Relaxed surfaces of In3Ti8O4Te8 (P4/mmm)

Miller indices refer to the conventional cell with roughly a = 8.2 Å, c = 8.3 Å. A slab's termination, or an adsorbate's site, needn't be the most stable one. Unless it was free, the lattice is the bulk crystal's, which may come from another functional.

A (001) slab (12 In, 16 O, 32 Te and 32 Ti atoms), relaxed in r2SCAN with the first 22 atoms held:
92
Lattice="8.1857 0 0 0.0015 16.3279 0 0 0 31.2682" pbc="T T F"
Te 6.14 2.017 13.505
Te 2.047 2.065 13.505
Te 2.046 6.147 13.505
Te 6.139 6.099 13.505
Te 2.048 10.229 13.505
Te 6.141 10.181 13.505
Te 2.047 14.311 13.505
Te 6.14 14.263 13.505
In 4.093 0 15.634
In 0 4.082 15.634
In 4.093 4.082 15.634
In 4.094 8.164 15.634
In 0.001 12.246 15.634
In 4.094 12.246 15.634
Te 6.14 2.017 17.763
Te 2.047 2.065 17.763
Te 2.046 6.147 17.763
Te 6.139 6.099 17.763
Te 2.048 10.229 17.763
Te 6.141 10.181 17.763
Te 2.047 14.311 17.763
Te 6.14 14.263 17.763
In 4.093 0 7.986
In 4.082 4.236 7.986
In 4.105 12.092 7.986
Te 6.17 2.025 9.47
Te 2.016 2.062 9.469
Te 6.162 6.123 9.482
Te 2.027 6.174 9.482
Te 2.026 10.205 9.482
Te 6.16 10.155 9.482
Te 2.017 14.303 9.47
Te 6.171 14.266 9.469
O 0 0 11.491
Ti 2.044 0.036 11.502
O 4.093 0 11.473
Ti 0.003 2.042 11.505
Ti 4.094 2.047 11.49
O 0.002 4.08 11.503
Ti 2.047 4.133 11.486
O 4.093 4.084 11.467
Ti 6.14 4.058 11.488
Ti 0.003 6.121 11.493
Ti 4.095 6.127 11.479
Ti 6.136 8.123 11.493
O 0.001 8.164 11.499
Ti 2.051 8.205 11.493
O 4.093 8.164 11.518
Ti 4.092 10.201 11.479
Ti 8.184 10.207 11.492
O 4.094 12.245 11.467
Ti 6.139 12.195 11.486
O 8.184 12.248 11.503
Ti 2.046 12.27 11.488
Ti 4.093 14.281 11.49
Ti 8.184 14.286 11.505
Ti 6.143 16.292 11.502
O 0 0 19.755
Ti 2.04 0.041 19.776
O 4.093 0 19.765
Ti 0.003 2.036 19.783
Ti 4.096 2.044 19.782
Ti 6.131 4.031 19.783
Ti 2.054 4.105 19.782
O 4.094 4.08 19.776
O 8.184 4.084 19.791
Ti 4.09 6.111 19.778
Ti 8.18 6.128 19.764
Ti 6.147 8.128 19.767
O 0.001 8.164 19.769
Ti 2.041 8.2 19.766
O 4.094 8.164 19.803
Ti 0.007 10.2 19.764
Ti 4.098 10.217 19.779
O 0.003 12.244 19.791
O 4.094 12.248 19.776
Ti 6.133 12.223 19.782
Ti 2.056 12.297 19.783
Ti 4.091 14.284 19.782
Ti 8.184 14.292 19.783
Ti 6.147 16.287 19.776
Te 2.062 2.041 21.787
Te 6.127 1.991 21.786
Te 2.036 6.14 21.796
Te 6.144 6.102 21.796
Te 2.043 10.226 21.796
Te 6.151 10.187 21.796
Te 2.06 14.337 21.786
Te 6.126 14.287 21.787
In 8.173 3.913 23.321
In 4.094 8.164 23.331
In 0.014 12.415 23.321

A (301) slab (15 In, 20 O, 40 Te and 40 Ti atoms, net moment 0.2 μB), relaxed in r2SCAN with the first 36 atoms held:
115
Lattice="8.1857 0 0 0.0007 26.159 0 0 0 27.6665" pbc="T T F"
Ti 0.002 5.959 11.91
Ti 4.093 5.961 11.904
Te 2.046 7.88 12.515
Ti 2.051 14.478 12.521
In 4.092 1.387 12.556
Te 6.139 7.865 12.56
O 0 14.467 12.556
O 4.092 14.467 12.556
Ti 6.134 14.455 12.591
Te 2.046 21.069 12.552
Te 6.139 21.054 12.597
Ti 4.092 22.972 13.208
Ti 8.183 22.974 13.202
Ti 2.044 5.334 13.812
O 4.092 5.322 13.849
O 8.185 5.322 13.849
Te 2.046 11.924 13.844
In 4.092 18.402 13.849
In 8.185 18.402 13.849
Te 2.046 24.894 13.808
Ti 6.14 5.311 13.885
Te 6.139 11.91 13.889
Te 6.139 24.879 13.853
Ti 0.002 13.83 14.495
Ti 4.093 13.832 14.49
Te 2.045 2.78 15.137
In 4.092 9.258 15.141
Te 2.046 15.75 15.101
Te 6.139 15.735 15.146
Ti 2.051 22.349 15.106
O 4.092 22.337 15.141
O 8.185 22.337 15.141
Te 6.138 2.765 15.182
Ti 6.134 22.326 15.177
Ti 4.091 4.684 15.793
Ti 8.182 4.686 15.787
Te 2.039 5.406 7.248
Te 6.146 5.424 7.279
O 4.109 24.867 7.409
O 8.181 24.868 7.418
Ti 2.054 24.834 7.511
Ti 6.139 24.816 7.567
In 4.126 11.501 7.833
Ti 4.066 7.139 8.137
Ti 0.025 7.152 8.134
Te 2.053 9.083 8.377
Te 6.137 9.056 8.392
In 4.1 3.288 8.618
Te 2.034 22.327 8.63
In 8.167 3.197 8.714
O 0.027 15.735 8.702
O 4.063 15.738 8.692
Te 6.161 22.316 8.685
Ti 2.043 15.709 8.8
Ti 6.134 15.692 8.855
Ti 0.012 24.234 9.348
Ti 4.095 24.228 9.335
Te 2.049 0.023 9.903
Ti 2.05 6.607 9.938
Te 2.047 13.191 9.941
Te 6.144 -0.003 9.958
O 4.098 6.575 9.964
Ti 6.136 6.6 9.977
O 8.18 6.592 9.968
Te 6.14 13.176 9.981
In 4.104 20.136 10.141
Ti 4.095 15.113 10.617
Ti 8.177 15.112 10.619
In 8.179 10.286 10.738
Te 2.046 17.05 11.21
Ti 2.043 23.634 11.213
Te 2.04 4.044 11.252
Te 6.144 4.039 11.282
Te 6.137 17.036 11.255
O 0.005 23.586 11.275
O 4.093 23.573 11.267
Ti 6.147 23.604 11.313
In 4.126 10.504 11.549
Te 2.043 6.61 16.394
Te 6.14 6.605 16.426
Ti 2.044 13.176 16.423
O 4.092 13.18 16.429
O 8.184 13.181 16.421
Te 2.046 19.774 16.449
Ti 6.139 13.156 16.471
Te 6.141 19.753 16.494
In 0.028 0.374 16.995
In 4.048 0.372 17.055
Ti 4.1 21.703 17.065
Ti 8.179 21.706 17.066
O 0 4.074 17.721
Ti 2.046 4.068 17.743
O 4.089 4.069 17.729
Ti 6.136 4.07 17.745
Te 2.048 23.603 17.713
Te 2.049 10.644 17.836
Te 6.139 23.594 17.761
Te 6.131 10.659 17.904
In 4.157 16.405 17.908
Ti 4.068 12.538 18.225
Ti 0.022 12.561 18.214
In 8.138 8.024 18.667
Ti 2.044 21.107 18.853
Ti 6.139 21.093 18.902
O 0.016 21.057 18.986
O 4.078 21.053 18.985
Te 6.113 14.223 19.139
Te 2.065 14.272 19.101
In 3.997 7.419 19.166
Te 2.035 1.627 19.306
Te 6.145 1.584 19.302
Ti 4.138 3.53 19.563
Ti 8.131 3.548 19.554
Te 2.053 5.237 20.394
Te 6.131 5.307 20.393

A (101) slab (6 In, 8 O, 16 Te and 16 Ti atoms, net moment 0.2 μB), relaxed in r2SCAN with the first 14 atoms held:
46
Lattice="8.1857 0 0 0.0007 11.6309 0 0 0 26.3568" pbc="T T F"
Ti 0.003 7.333 11.738
Ti 4.094 7.337 11.734
Te 2.047 8.784 13.134
In 0 0.085 13.192
In 4.092 0.085 13.192
Te 6.139 3.017 13.249
Te 2.046 3.051 13.216
O 0 5.9 13.192
Ti 2.045 5.927 13.165
O 4.093 5.9 13.192
Ti 6.14 5.874 13.219
Te 6.14 8.75 13.168
Ti 4.092 4.464 14.65
Ti 8.183 4.468 14.645
Te 6.14 8.741 7.431
Te 2.046 8.777 7.376
Ti 2.046 11.51 7.449
O 4.107 11.601 7.394
O 8.171 11.594 7.394
Ti 6.142 11.476 7.486
Ti 0.009 10.163 8.825
Ti 4.085 10.166 8.821
Te 2.047 0.048 10.196
Te 6.137 0.004 10.23
Ti 2.055 8.796 10.222
Te 2.036 5.933 10.306
Te 6.151 5.889 10.345
Ti 6.133 8.714 10.303
O 0.001 8.772 10.321
O 4.093 8.772 10.309
In 4.081 3.363 10.554
In 4.07 8.881 15.798
O 0.005 3.001 16.075
Ti 2.05 2.975 16.065
O 4.088 3.022 16.097
Ti 6.136 2.961 16.093
Te 2.041 5.872 16.092
Te 6.147 5.853 16.119
Te 6.119 0.048 16.157
Te 2.066 0.083 16.155
Ti 8.155 1.559 17.338
Ti 4.125 1.586 17.363
In 0.014 5.107 18.792
In 4.077 5.086 18.767
Te 2.034 2.615 18.989
Te 6.153 2.622 19.025

A (001) slab (12 In, 16 O, 32 Te and 32 Ti atoms, net moment 0.1 μB), relaxed in r2SCAN:
92
Lattice="11.5615 0 0 -0.0307 11.5604 0 0 0 31.2682" pbc="T T F"
In 2.762 2.934 7.939
In 2.763 8.618 7.931
In 5.945 0 7.995
Te 2.867 0.007 9.451
Te 5.805 2.943 9.453
Te 11.514 2.871 9.481
Te 2.864 5.771 9.475
Te 8.676 5.802 9.502
Te 5.763 8.62 9.457
Te 11.531 8.688 9.488
Te 8.678 11.542 9.477
O 5.752 11.559 11.431
O 11.56 0 11.511
Ti 7.233 1.442 11.468
Ti 10.089 1.421 11.499
Ti 1.429 1.452 11.501
Ti 4.369 1.475 11.477
O 2.882 2.891 11.46
O 8.666 2.891 11.505
Ti 1.391 4.31 11.487
Ti 4.33 4.338 11.503
Ti 10.098 4.349 11.479
Ti 7.255 4.372 11.485
O -0.013 5.781 11.503
O 5.769 5.781 11.503
Ti 1.407 7.227 11.493
Ti 4.297 7.196 11.508
Ti 7.227 7.209 11.489
Ti 10.117 7.237 11.483
O 2.87 8.669 11.47
O 8.653 8.671 11.514
Ti 1.433 10.137 11.506
Ti 4.322 10.11 11.482
Ti 7.183 10.089 11.472
Ti 10.091 10.113 11.503
Te 2.927 0.019 13.493
Te 5.787 2.89 13.492
Te 11.547 2.879 13.509
Te 2.857 5.761 13.504
Te 8.673 5.793 13.514
Te 0 8.683 13.513
Te 5.741 8.671 13.497
Te 8.608 11.547 13.5
In 5.784 0.003 15.614
In 2.879 2.885 15.614
In 8.667 2.894 15.644
In 2.871 8.675 15.624
In -0.012 5.783 15.655
In 8.645 8.665 15.654
Te 2.908 0.013 17.754
Te 5.796 2.902 17.756
Te 11.537 2.891 17.771
Te 2.843 5.767 17.768
Te 8.692 5.799 17.776
Te -0.009 8.67 17.776
Te 5.75 8.659 17.759
Te 8.622 11.542 17.765
O 0.004 0.001 19.765
O 5.783 0 19.765
Ti 1.462 1.429 19.779
Ti 7.204 1.447 19.776
Ti 10.093 1.416 19.76
Ti 4.351 1.457 19.785
O 2.887 2.891 19.754
O 8.666 2.889 19.798
Ti 1.418 4.309 19.796
Ti 4.325 4.333 19.765
Ti 10.118 4.33 19.786
Ti 7.229 4.357 19.762
O -0.013 5.779 19.837
O 5.764 5.78 19.757
Ti 1.437 7.223 19.8
Ti 4.293 7.201 19.769
Ti 7.194 7.232 19.768
Ti 10.134 7.255 19.791
O 2.87 8.671 19.763
O 8.648 8.671 19.808
Ti 4.302 10.129 19.789
Ti 7.156 10.09 19.781
Ti 10.096 10.118 19.765
Ti 1.459 10.153 19.783
Te 2.911 0.022 21.766
Te -0.003 2.84 21.812
Te 5.766 2.908 21.78
Te 2.913 5.761 21.791
Te 8.633 5.787 21.817
Te 0.009 8.723 21.815
Te 5.718 8.652 21.787
Te 8.629 11.551 21.793
In 8.559 2.838 23.337
In 0.149 5.78 23.274
In 8.527 8.715 23.329

A (201) slab (9 In, 12 O, 24 Te and 24 Ti atoms, net moment 0.6 μB), relaxed in r2SCAN with the first 23 atoms held:
69
Lattice="8.1857 0 0 0.0007 18.4704 0 0 0 24.7994" pbc="T T F"
O 0 7.431 11.046
Ti 2.045 7.448 11.012
O 4.093 7.431 11.046
O 0 16.666 11.046
Ti 2.051 16.683 11.013
O 4.093 16.666 11.046
Ti 6.14 7.414 11.08
Ti 6.135 16.65 11.079
Te 2.046 4.734 11.966
Te 6.139 4.712 12.008
Te 6.14 13.948 12.008
Te 2.047 13.969 11.965
In 0 1.911 12.877
In 4.092 1.911 12.877
Ti 4.092 6.526 12.882
Ti 8.183 6.529 12.876
In 4.093 11.146 12.877
Ti 0.003 15.764 12.877
Ti 4.094 15.767 12.871
Te 2.046 8.345 13.745
Te 2.047 17.581 13.745
Te 6.139 8.324 13.788
Te 6.14 17.559 13.787
O 0.021 9.156 7.372
O 4.076 9.159 7.369
O 0.026 18.371 7.357
O 4.067 18.382 7.355
Ti 2.051 9.101 7.46
Ti 6.143 9.069 7.534
Ti 2.048 18.334 7.455
Ti 6.142 18.314 7.504
Te 2.038 6.478 8.289
Te 6.154 6.452 8.341
Te 2.039 15.703 8.283
Te 6.149 15.689 8.315
Ti 0.003 8.284 9.198
Ti 4.096 8.286 9.185
Ti 4.1 17.527 9.187
Ti 8.181 17.524 9.194
In 4.103 4.045 9.457
In 4.107 13.311 9.459
In 8.16 12.909 9.643
Te 2.047 0.91 10
Te 6.138 0.891 10.041
Te 2.044 10.15 10.011
Te 6.146 10.129 10.066
O 0.001 5.625 14.684
Ti 2.05 5.592 14.694
O 4.09 5.632 14.697
Ti 6.133 5.591 14.701
O 0 14.828 14.688
Ti 2.044 14.837 14.713
O 4.092 14.829 14.686
Ti 6.141 14.815 14.754
Te 2.053 2.901 15.651
Te 6.133 2.86 15.657
Te 2.06 12.12 15.69
Te 6.118 12.123 15.735
Ti 8.144 4.676 16.34
Ti 4.135 4.686 16.352
Ti 0.016 13.935 16.363
Ti 4.074 13.926 16.368
In 0.025 8.7 16.495
In 4.067 8.596 16.598
In 4.157 17.848 16.657
Te 2.04 6.228 17.522
Te 6.146 6.258 17.548
Te 2.062 15.506 17.497
Te 6.116 15.458 17.531

A (301) slab (15 In, 20 O, 40 Te and 40 Ti atoms, net moment 0.6 μB), relaxed in r2SCAN with the first 59 atoms held:
115
Lattice="8.1857 0 0 0.0007 26.159 0 0 0 30.221" pbc="T T F"
Ti 0.002 5.959 11.879
Ti 4.093 5.961 11.873
In 4.092 1.387 12.525
Te 2.046 7.88 12.484
Te 6.139 7.865 12.529
O 0 14.467 12.525
Ti 2.051 14.478 12.49
O 4.092 14.467 12.525
Te 2.046 21.069 12.521
Ti 6.134 14.455 12.56
Te 6.139 21.054 12.566
Ti 4.092 22.972 13.177
Ti 8.183 22.974 13.171
Ti 2.044 5.334 13.782
O 4.092 5.322 13.818
O 8.185 5.322 13.818
Te 2.046 11.924 13.813
In 4.092 18.402 13.818
In 8.185 18.402 13.818
Te 2.046 24.894 13.777
Te 6.139 24.879 13.822
Ti 6.14 5.311 13.854
Te 6.139 11.91 13.858
Ti 0.002 13.83 14.464
Ti 4.093 13.832 14.459
Te 2.045 2.78 15.106
In 4.092 9.258 15.11
Te 2.046 15.75 15.07
Te 6.139 15.735 15.115
Ti 2.051 22.349 15.075
O 4.092 22.337 15.11
Ti 6.134 22.326 15.146
O 8.185 22.337 15.11
Te 6.138 2.765 15.151
Ti 4.091 4.684 15.762
Ti 8.182 4.686 15.757
In 4.092 0.113 16.403
In 8.185 0.113 16.403
Te 2.045 6.605 16.363
Te 6.138 6.591 16.408
Ti 2.044 13.205 16.367
O 4.092 13.193 16.403
Ti 6.14 13.181 16.439
O 8.185 13.193 16.403
Te 2.046 19.795 16.399
Te 6.139 19.78 16.444
Ti 0.002 21.7 17.05
Ti 4.093 21.702 17.044
O 4.092 4.049 17.696
Ti 6.134 4.037 17.731
O 8.185 4.049 17.696
Ti 2.05 4.06 17.661
Te 6.138 10.636 17.737
Te 2.045 10.651 17.692
In 4.092 17.128 17.696
Te 2.046 23.62 17.655
Te 6.139 23.605 17.7
Ti 4.091 12.554 18.348
Ti 8.182 12.556 18.342
Te 2.035 5.538 7.14
Te 6.148 5.555 7.157
In 4.117 11.537 7.748
Ti 4.074 7.223 8.124
Ti 0.018 7.251 8.124
Te 2.061 9.152 8.428
In 4.102 3.501 8.497
In 8.169 3.468 8.481
Te 6.124 9.136 8.457
O 0.021 15.726 8.673
O 4.07 15.729 8.656
Ti 2.042 15.687 8.759
Ti 6.125 15.663 8.83
Ti 2.049 6.617 9.91
O 4.097 6.57 9.928
O 8.18 6.591 9.932
Te 2.053 13.177 9.909
Ti 6.135 6.616 9.956
Te 6.137 13.154 9.96
In 4.159 19.554 10.379
Ti 4.086 15.097 10.584
Ti 8.181 15.084 10.578
In 0.082 10.358 10.869
Te 2.042 4.027 11.214
Te 6.144 4.031 11.227
Te 6.137 17.049 11.213
Te 2.054 17.061 11.162
O 4.071 23.606 11.244
O 0.021 23.594 11.254
In 4.228 10.411 11.428
Ti 2.044 23.575 11.353
Ti 6.131 23.551 11.42
Ti 2.047 21.13 18.809
Ti 6.14 21.115 18.873
Te 2.046 1.475 18.972
Te 6.135 1.491 19.023
Te 6.135 14.44 19.019
Te 2.05 14.456 18.961
O 4.109 21.05 18.955
O 8.169 21.066 18.956
Ti 0.028 3.361 19.456
Ti 4.062 3.363 19.459
In 8.152 7.725 19.548
In 4.188 7.712 19.576
O 0.003 11.871 20.237
Ti 2.051 11.915 20.244
O 4.087 11.871 20.26
Ti 6.136 11.902 20.296
Te 6.137 5.019 20.42
Te 2.042 5.073 20.38
Te 2.042 9.319 21.649
Te 6.118 9.37 21.696
Ti 0.044 11.255 22.03
Ti 4.001 11.271 22.054
Te 6.123 12.821 22.947
Te 2.03 12.964 22.908

A (100) slab (6 In, 8 O, 16 Te and 16 Ti atoms, net moment 1.3 μB), relaxed in r2SCAN with the first 23 atoms held:
46
Lattice="8.1857 0 0 0 8.2841 0 0 0 29.0486" pbc="T T F"
Ti 2.051 0 11.433
O 0 0 11.47
O 4.092 0 11.47
Ti 6.134 0 11.507
In 0 4.142 11.47
In 4.092 4.142 11.47
Ti 0.002 0 13.511
Ti 4.093 0 13.505
Te 2.046 2.013 13.487
Te 6.139 2.013 13.535
Te 2.046 6.271 13.487
Te 6.139 6.271 13.535
Ti 2.044 0 15.514
O -0.001 0 15.552
O 4.092 0 15.552
Ti 6.14 0 15.59
In 4.092 4.142 15.552
Ti 4.091 0 17.599
Ti 8.182 0 17.593
Te 2.045 2.013 17.569
Te 6.138 2.013 17.617
Te 2.045 6.271 17.569
Te 6.138 6.271 17.617
O 0.026 0 7.411
O 4.072 0 7.392
Ti 2.047 0 7.507
Ti 6.127 0 7.575
In 4.157 4.142 7.814
Ti 4.088 0 9.427
Ti 8.184 0 9.424
Te 2.057 2.044 9.369
Te 6.138 2.048 9.416
Te 2.057 6.24 9.369
Te 6.138 6.236 9.416
Ti 2.048 0 19.613
O 4.091 0 19.628
O 8.183 0 19.62
Ti 6.134 0 19.673
In 4.206 4.142 20.246
In 8.133 4.142 20.198
Ti 0.033 0 21.517
Ti 4.056 0 21.524
Te 2.043 1.927 21.781
Te 2.043 6.357 21.781
Te 6.138 1.881 21.85
Te 6.138 6.403 21.85

A (111) slab (9 In, 12 O, 24 Te and 24 Ti atoms, net moment 2 μB), relaxed in r2SCAN with the first 23 atoms held:
69
Lattice="11.5615 0 0 5.7654 10.1014 0 0 0 27.7832" pbc="T T F"
Ti 7.239 4.312 12.139
Ti 10.157 4.326 12.119
Ti 13.014 4.311 12.141
Te 5.772 6.781 12.119
Te 11.585 6.801 12.09
Te 2.889 1.826 12.184
Te 8.704 1.845 12.157
Ti 4.321 4.297 12.16
O 5.796 3.486 13.323
O 11.577 3.486 13.323
In 8.679 8.537 13.323
In 14.46 8.537 13.323
Te 5.82 0.191 14.527
Ti 12.996 2.646 14.527
Ti 4.353 2.661 14.506
Ti 7.271 2.675 14.485
Ti 10.14 2.662 14.505
Te 8.704 5.147 14.461
Te 14.45 5.128 14.488
Te 11.568 0.172 14.555
O 2.913 1.833 15.693
O 8.694 1.833 15.693
In 11.577 6.883 15.693
Te 11.552 8.64 5.559
Te 5.737 8.688 5.573
In 8.687 10.091 6.089
In 8.653 0.09 6.213
Te 8.637 5.24 7.347
Te 14.458 5.162 7.316
Ti 4.284 7.493 7.492
Ti 13.007 7.465 7.49
Ti 7.265 7.594 7.529
Ti 10.028 7.579 7.538
O 5.759 6.847 8.604
O 11.544 6.819 8.603
Te 14.427 8.538 9.595
Te 8.653 8.525 9.729
Te 5.774 3.516 9.816
Te 11.576 3.525 9.752
Ti 4.337 5.937 9.789
Ti 13.024 5.947 9.768
Ti 7.203 5.95 9.799
Ti 10.097 5.956 9.79
O 8.675 5.157 10.968
O 14.455 5.159 10.974
In 11.576 0.517 11.087
Te 14.433 8.633 16.626
Te 8.548 8.565 16.676
Ti 4.382 1.095 16.843
Te 5.841 3.501 16.776
Te 11.599 3.502 16.847
Ti 10.147 1.089 16.871
Ti 1.561 1.015 17.027
Ti 7.307 0.993 16.98
O 5.692 0.113 18.057
O 11.485 0.152 18.102
In 8.862 5.272 18.113
In 14.185 5.676 18.303
Ti 12.6 8.8 18.728
Ti 6.816 8.851 18.783
Ti 9.603 9.606 18.958
Ti 15.381 9.601 18.975
Te 8.735 2.109 19.161
Te 3.045 2.161 19.165
Te 5.063 7.123 19.744
Te 10.825 7.129 19.715
In 5.786 3.72 19.905
O 13.862 9.008 19.932
O 8.08 9.101 19.966

A (311) slab (15 In, 20 O, 40 Te and 40 Ti atoms, net moment 1.3 μB), relaxed in r2SCAN with the first 43 atoms held:
115
Lattice="11.6461 0 0 5.6147 19.282 0 0 0 27.0265" pbc="T T F"
Ti 10.205 0.391 11.632
Te 5.747 5.257 11.626
Ti 2.877 5.227 11.659
Te 11.652 5.203 11.703
Ti 7.191 10.066 11.699
Te 8.638 14.825 11.66
Ti 11.509 14.873 11.663
Te 14.378 14.918 11.669
O 5.754 8.732 12.281
In 11.577 8.732 12.281
In 8.561 18.373 12.281
O 14.384 18.373 12.281
Te 8.776 2.546 12.893
Te 2.87 2.639 12.901
Ti 11.645 2.591 12.898
Ti 4.316 7.398 12.862
Te 5.761 12.207 12.936
Ti 8.631 12.237 12.902
Te 11.502 12.261 12.858
Ti 12.949 17.073 12.929
O 2.877 6.095 13.513
In 5.685 15.736 13.513
O 11.508 15.736 13.513
Te 2.884 9.55 14.125
Ti 5.756 9.598 14.128
Te 8.625 9.643 14.134
Ti 10.066 14.398 14.097
Ti 14.384 19.235 14.124
Te 5.609 19.264 14.091
Ti 1.438 4.791 14.164
Te 11.514 19.21 14.168
In 5.824 3.457 14.746
O 11.647 3.457 14.746
O 8.631 13.098 14.746
In 14.454 13.098 14.746
Ti 10.209 2.123 15.327
Te 5.748 6.986 15.323
Te 11.653 6.932 15.401
Ti 2.878 6.962 15.367
Ti 7.196 11.798 15.394
Te 8.637 16.553 15.358
Ti 11.506 16.598 15.363
Te 14.378 16.646 15.367
Te 13.178 14.085 6.73
Te 4.762 4.011 6.892
In 5.468 1.029 7.31
O 16.996 19.177 7.706
Te 8.709 13.081 7.843
Te 11.579 3.572 7.914
Ti 6.943 8.187 8.083
Ti 2.572 3.284 8.242
Ti 11.358 12.98 8.204
Ti 15.712 18.107 8.525
O 5.661 6.976 8.619
O 14.406 16.711 8.704
In 11.815 6.85 8.859
Ti 11.76 1.022 9.079
Te 5.897 10.485 9.083
Te 11.521 10.489 9.138
Ti 13.069 15.346 9.15
Te 2.935 0.832 9.227
Ti 4.404 5.587 9.186
Te 8.603 0.931 9.293
Ti 8.744 10.698 9.295
In 6.161 13.779 9.699
O 2.858 4.368 9.79
O 11.555 14.002 9.778
In 8.917 4.2 10.041
Te 8.684 7.98 10.175
Te 2.907 7.783 10.376
Te 11.482 17.415 10.389
Ti 1.423 3.087 10.546
Ti 5.74 7.857 10.463
Ti 10.085 12.717 10.498
Te 5.647 17.472 10.599
Ti 14.281 17.481 10.569
O 11.646 1.742 11.007
O 8.637 11.396 11.076
In 5.901 1.433 11.209
O 8.78 0.848 16.02
O 5.763 10.422 15.96
Ti 11.696 4.314 16.536
Ti 4.301 9.108 16.479
Ti 13.004 18.797 16.504
Te 8.82 4.337 16.624
Te 2.892 4.419 16.633
Ti 8.665 13.97 16.55
Te 11.485 14.058 16.617
In 8.712 7.876 16.846
Te 5.73 13.848 16.881
O 2.891 7.827 17.24
In 11.624 10.054 17.194
O 11.547 17.496 17.221
In 5.292 17.688 17.168
Te 11.721 1.72 17.777
Te 5.887 1.765 17.775
Ti 5.599 11.092 17.785
Te 14.513 11.445 17.783
Ti 10.009 16.26 17.77
Ti 12.949 6.554 17.861
Ti 8.73 1.653 18.037
Te 8.455 11.402 18.03
In 5.649 5.555 18.197
O 11.719 5.167 18.412
O 8.745 14.907 18.399
Ti 3.104 8.982 18.776
Ti 11.812 18.587 18.77
Ti 10.362 3.86 18.876
Ti 7.469 13.736 18.948
Te 14.435 18.332 19.118
Te 5.746 8.696 19.192
In 3.25 1.581 19.515
O 9.04 2.71 19.49
Te 12.375 8.366 19.868
Te 9.542 17.893 20.016

A (311) slab (15 In, 20 O, 40 Te and 40 Ti atoms), relaxed in r2SCAN with the first 46 atoms held:
115
Lattice="11.6461 0 0 5.6147 19.282 0 0 0 26.449" pbc="T T F"
O 8.77 0.82 11.048
O 5.754 10.461 11.048
In 11.577 10.461 11.048
Ti 4.313 9.123 11.632
Te 11.501 13.989 11.626
Te 8.777 4.275 11.66
Ti 11.649 4.323 11.663
Te 2.871 4.368 11.669
Te 5.76 13.935 11.703
Ti 8.631 13.96 11.659
Ti 12.945 18.798 11.699
O 2.877 7.823 12.281
In 8.701 7.823 12.281
In 5.685 17.464 12.281
O 11.508 17.464 12.281
Te 5.9 1.657 12.936
Ti 8.77 1.687 12.902
Te 11.641 1.711 12.858
Ti 13.088 6.523 12.929
Ti 5.752 11.323 12.898
Te 14.53 11.278 12.893
Te 8.624 11.371 12.901
Ti 10.07 16.13 12.862
In 5.824 5.186 13.513
O 11.647 5.186 13.513
O 8.631 14.827 13.513
Ti 10.205 3.848 14.097
Ti 2.877 8.685 14.124
Te 5.748 8.714 14.091
Te 8.638 18.282 14.125
Ti 11.51 18.33 14.128
Te 14.379 18.376 14.134
Te 11.653 8.66 14.168
Ti 7.192 13.523 14.164
In 2.947 2.548 14.746
O 8.77 2.548 14.746
O 5.754 12.189 14.746
In 11.578 12.189 14.746
Ti 4.317 10.855 15.327
Te 11.502 15.718 15.323
Ti 7.335 1.248 15.394
Te 8.776 6.003 15.358
Ti 11.645 6.048 15.363
Te 2.871 6.096 15.367
Te 5.761 15.664 15.401
Ti 8.632 15.694 15.367
Te 10.557 12.766 6.876
Te 2.004 3.127 6.985
In 11.253 9.787 7.31
In 2.676 0.168 7.487
O 14.158 18.224 7.576
O 5.476 8.644 7.711
Te 8.756 2.588 7.912
Te 5.721 12.321 7.941
Ti 8.371 12.055 8.239
Ti 12.832 17.087 8.19
Ti 11.39 2.42 8.256
Ti 4.174 7.545 8.485
O 11.487 15.748 8.627
O 2.856 6.166 8.678
In 5.798 15.546 8.878
Ti 14.443 19.276 9.046
Ti 5.849 9.748 9.097
Ti 10.223 14.377 9.143
Ti 1.571 4.771 9.221
Te 8.689 9.585 9.209
Te 5.658 19.231 9.25
Te 14.37 9.669 9.304
Te 11.446 19.212 9.262
In 6.239 3.268 9.798
O 11.635 3.489 9.78
O 8.652 13.107 9.794
In 14.602 13.035 10.119
Te 11.626 6.882 10.409
Te 8.64 16.491 10.361
Te 14.362 16.606 10.446
Ti 10.188 2.143 10.516
Ti 7.182 11.823 10.538
Ti 11.473 16.606 10.499
Ti 2.777 6.939 10.557
Te 5.767 6.923 10.566
O 2.886 9.545 15.949
O 11.526 19.152 15.964
Ti 8.797 3.413 16.541
Ti 13.102 8.223 16.503
Ti 10.064 17.852 16.476
Te 11.623 3.498 16.619
Ti 5.792 13.066 16.563
Te 8.632 13.134 16.626
Te 5.856 3.293 16.855
Te 14.5 12.969 16.874
In 14.222 16.863 17.014
In 5.753 18.816 17.149
O 11.636 6.963 17.225
In 5.393 7.179 17.232
O 8.677 16.566 17.241
Ti 14.445 10.247 17.735
Ti 5.747 0.553 17.792
Te 3.015 0.903 17.785
Ti 10.176 5.649 17.839
Ti 7.113 15.337 17.819
Te 5.646 10.438 17.937
Te 11.677 10.48 17.889
Te 8.598 0.871 18.039
In 11.335 14.16 18.184
O 8.821 4.363 18.357
O 5.91 13.922 18.418
Ti 11.87 7.995 18.809
Ti 8.884 17.731 18.79
Ti 4.608 12.728 18.947
Ti 7.554 3.197 18.965
Te 2.863 7.853 19.157
Te 11.525 17.425 19.192
Te 6.487 17.128 19.836
Te 10.092 6.868 20.306
